Relaxed surfaces of GaLi2Mg (R-3m)

Miller indices refer to the conventional cell with roughly a = 4.6 Å, c = 22.3 Å. A slab's termination, or an adsorbate's site, needn't be the most stable one. Unless it was free, the lattice is the bulk crystal's, which may come from another functional.

A (0001) slab (4 Ga, 8 Li and 4 Mg atoms), relaxed in r2SCAN:
16
Lattice="4.6191 0 0 -2.3096 4.0003 0 0 0 28.2421" pbc="T T F"
Li 0 0 7.197
Ga 2.31 1.333 8.374
Mg 0 2.667 8.657
Li 0 0 9.988
Li 2.31 1.333 11.001
Mg 0 2.667 11.818
Ga 0 0 12.811
Li 2.31 1.333 13.644
Li 0 2.667 14.598
Ga 0 0 15.431
Mg 2.31 1.333 16.424
Li 0 2.667 17.241
Li 0 0 18.254
Mg 2.31 1.333 19.585
Ga 0 2.667 19.868
Li 0 0 21.045

A (01-12) slab (6 Ga, 12 Li and 6 Mg atoms), relaxed in r2SCAN:
24
Lattice="4.6191 0 0 0 8.01 0 0 0 24.773" pbc="T T F"
Li 2.31 3.38 7.208
Li 0 6.535 7.254
Mg 0 1.44 8.179
Ga 2.31 5.684 8.46
Ga 2.31 0.122 8.819
Mg 0 4.269 9.112
Li 2.31 2.627 9.977
Li 0 6.955 9.995
Li 0 1.651 11.094
Li 2.31 5.173 11.065
Mg 2.31 7.942 11.754
Ga 0 4.109 12.02
Ga 0 6.584 12.753
Mg 2.31 2.751 13.019
Li 0 1.031 13.679
Li 2.31 5.519 13.707
Li 2.31 0.056 14.796
Li 0 3.738 14.778
Mg 0 6.423 15.661
Ga 2.31 2.56 15.954
Ga 2.31 5.008 16.313
Mg 0 1.242 16.594
Li 0 4.157 17.519
Li 2.31 7.312 17.565

A (01-15) slab (8 Ga, 16 Li and 8 Mg atoms), relaxed in r2SCAN:
32
Lattice="4.6191 0 0 2.3096 10.0746 0 0 0 25.717" pbc="T T F"
Li 2.303 4.318 7.229
Mg 4.611 1.965 7.384
Ga 2.302 0.634 7.923
Li 4.612 7.231 8.101
Li 2.304 9.102 8.212
Mg 4.613 4.496 9.22
Ga 2.303 6.209 9.172
Li 2.302 2.773 9.593
Li 4.614 1.2 10.141
Mg 4.613 9.393 10.27
Ga 2.304 7.998 10.965
Li 4.616 6.456 11.226
Li 2.304 4.773 11.507
Ga 4.616 3.363 11.918
Mg 2.308 1.73 12.241
Li 2.309 10.027 12.679
Li 4.62 8.579 13.038
Mg 2.311 6.801 13.476
Ga 4.622 5.169 13.799
Li 2.315 3.758 14.211
Li 4.622 2.075 14.491
Ga 2.315 0.533 14.752
Mg 2.315 9.212 15.447
Li 4.624 7.331 15.576
Li 2.317 5.758 16.124
Ga 2.316 2.322 16.545
Mg 4.625 4.035 16.497
Li 4.625 9.504 17.505
Li 4.627 1.3 17.616
Ga 2.317 7.897 17.794
Mg 4.627 6.567 18.333
Li 2.316 4.213 18.488

A (01-18) slab (10 Ga, 20 Li and 10 Mg atoms), relaxed in r2SCAN:
40
Lattice="4.6191 0 0 0 13.0706 0 0 0 23.8429" pbc="T T F"
Mg 0 12.084 7.065
Li 2.31 7.217 7.165
Li 0 2.565 7.359
Mg 2.31 4.277 7.376
Li 0 9.107 7.361
Li 2.31 0.77 7.502
Ga 0 5.738 7.585
Ga 2.31 10.759 7.572
Ga 0 7.322 9.532
Mg 2.31 8.914 9.53
Mg 0 0.864 9.607
Ga 2.31 2.5 9.62
Li 0 3.965 9.682
Li 2.31 5.79 9.75
Li 0 10.764 9.658
Li 2.31 12.292 9.775
Ga 2.31 3.993 11.845
Mg 0 5.675 11.823
Li 0 8.905 11.751
Li 2.31 0.853 11.858
Li 0 2.435 11.985
Mg 2.31 10.684 12.019
Ga 0 12.365 11.998
Li 2.31 7.454 12.092
Li 0 4.066 14.068
Li 0 10.568 14.093
Ga 0 0.787 14.223
Mg 2.31 2.424 14.236
Li 2.31 5.595 14.185
Li 2.31 12.393 14.161
Mg 0 7.444 14.313
Ga 2.31 9.037 14.31
Li 0 2.517 16.341
Ga 0 5.599 16.27
Ga 2.31 10.62 16.258
Li 2.31 0.723 16.484
Li 2.31 7.251 16.482
Mg 0 12.081 16.466
Li 0 9.141 16.678
Mg 2.31 4.275 16.778
